Relaxed structures: Pm-3m Fe4N(100) on C2/m Gd3BiO3(100)

3 cells of Fe4N(100) on 1 of Gd3BiO3(100), with [010] along [010]; the film is strained by +3.8% and +3.8% in the plane and −4.2% along its normal. The learned potential PET-MAD placed the film on the substrate, for up to three pairs of terminations. DFT then relaxed up to 6 Å on each side of the interface, with the rest of the substrate held and the rest of the film rigid, and the same atoms of each slab alone.

The strained slab of Pm-3m Fe4N(100) alone (48 Fe and 12 N atoms), relaxed in r2SCAN+rVV10:
60
Lattice="3.9347 0 0 0 11.7942 0 0 0 25.92" pbc="T T F"
Fe 1.1 0.975 6.516
Fe 1.1 4.905 6.516
Fe 1.1 8.839 6.516
Fe 3.057 2.8 6.95
Fe 3.057 6.731 6.95
Fe 3.057 10.663 6.95
N 1.088 0.809 8.393
N 1.088 4.74 8.393
N 1.088 8.671 8.393
Fe 3.056 0.816 8.517
Fe 1.088 2.783 8.523
Fe 3.056 4.747 8.517
Fe 1.088 6.714 8.523
Fe 3.056 8.678 8.517
Fe 1.088 10.646 8.523
Fe 1.087 0.794 10.234
Fe 1.087 4.725 10.234
Fe 1.087 8.656 10.234
Fe 3.054 2.759 10.281
Fe 3.054 6.69 10.281
Fe 3.054 10.621 10.281
N 1.086 0.779 12.052
Fe 3.053 0.779 12.052
Fe 1.086 2.744 12.052
N 1.086 4.71 12.052
Fe 3.053 4.71 12.052
Fe 1.086 6.676 12.052
N 1.086 8.642 12.052
Fe 3.053 8.642 12.052
Fe 1.086 10.607 12.052
Fe 1.086 0.779 13.868
Fe 3.053 2.744 13.868
Fe 1.086 4.71 13.868
Fe 3.053 6.676 13.868
Fe 1.086 8.642 13.868
Fe 3.053 10.607 13.868
N 1.086 0.779 15.684
Fe 3.053 0.779 15.684
Fe 1.086 2.744 15.684
N 1.086 4.71 15.684
Fe 3.053 4.71 15.684
Fe 1.086 6.676 15.684
N 1.086 8.642 15.684
Fe 3.053 8.642 15.684
Fe 1.086 10.607 15.684
Fe 1.086 0.779 17.499
Fe 3.053 2.744 17.499
Fe 1.086 4.71 17.499
Fe 3.053 6.676 17.499
Fe 1.086 8.642 17.499
Fe 3.053 10.607 17.499
N 1.086 0.779 19.315
Fe 3.053 0.779 19.315
Fe 1.086 2.744 19.315
N 1.086 4.71 19.315
Fe 3.053 4.71 19.315
Fe 1.086 6.676 19.315
N 1.086 8.642 19.315
Fe 3.053 8.642 19.315
Fe 1.086 10.607 19.315

The strained slab of Pm-3m Fe4N(100) alone (48 Fe and 12 N atoms), relaxed in r2SCAN+rVV10:
60
Lattice="3.9347 0 0 0 11.7942 0 0 0 25.92" pbc="T T F"
N 3.934 3.34 6.464
N 0.004 7.252 6.502
N 0 11.225 6.498
Fe 1.967 3.345 6.759
Fe 0.006 9.24 6.828
Fe 0.001 1.426 6.856
Fe 0.005 5.253 6.859
Fe 1.971 7.235 6.896
Fe 1.967 11.247 6.89
Fe 3.93 3.336 8.399
Fe 3.934 7.274 8.409
Fe 3.932 11.189 8.406
Fe 1.964 1.385 8.51
Fe 1.965 5.286 8.514
Fe 1.965 9.233 8.519
Fe 3.931 1.368 10.243
N 3.931 3.333 10.232
Fe 3.931 5.298 10.247
Fe 1.964 7.263 10.245
N 3.932 7.263 10.236
Fe 1.964 11.199 10.245
N 3.931 11.197 10.235
Fe 1.963 3.334 10.263
Fe 3.932 9.23 10.273
Fe 1.964 1.367 12.052
Fe 3.931 3.333 12.052
Fe 1.964 5.298 12.052
Fe 3.931 7.264 12.052
Fe 1.964 9.23 12.052
Fe 3.931 11.196 12.052
Fe 3.931 1.367 13.868
Fe 1.964 3.333 13.868
N 3.931 3.333 13.868
Fe 3.931 5.298 13.868
Fe 1.964 7.264 13.868
N 3.931 7.264 13.868
Fe 3.931 9.23 13.868
Fe 1.964 11.196 13.868
N 3.931 11.196 13.868
Fe 1.964 1.367 15.684
Fe 3.931 3.333 15.684
Fe 1.964 5.298 15.684
Fe 3.931 7.264 15.684
Fe 1.964 9.23 15.684
Fe 3.931 11.196 15.684
Fe 3.931 1.367 17.499
Fe 1.964 3.333 17.499
N 3.931 3.333 17.499
Fe 3.931 5.298 17.499
Fe 1.964 7.264 17.499
N 3.931 7.264 17.499
Fe 3.931 9.23 17.499
Fe 1.964 11.196 17.499
N 3.931 11.196 17.499
Fe 1.964 1.367 19.315
Fe 3.931 3.333 19.315
Fe 1.964 5.298 19.315
Fe 3.931 7.264 19.315
Fe 1.964 9.23 19.315
Fe 3.931 11.196 19.315
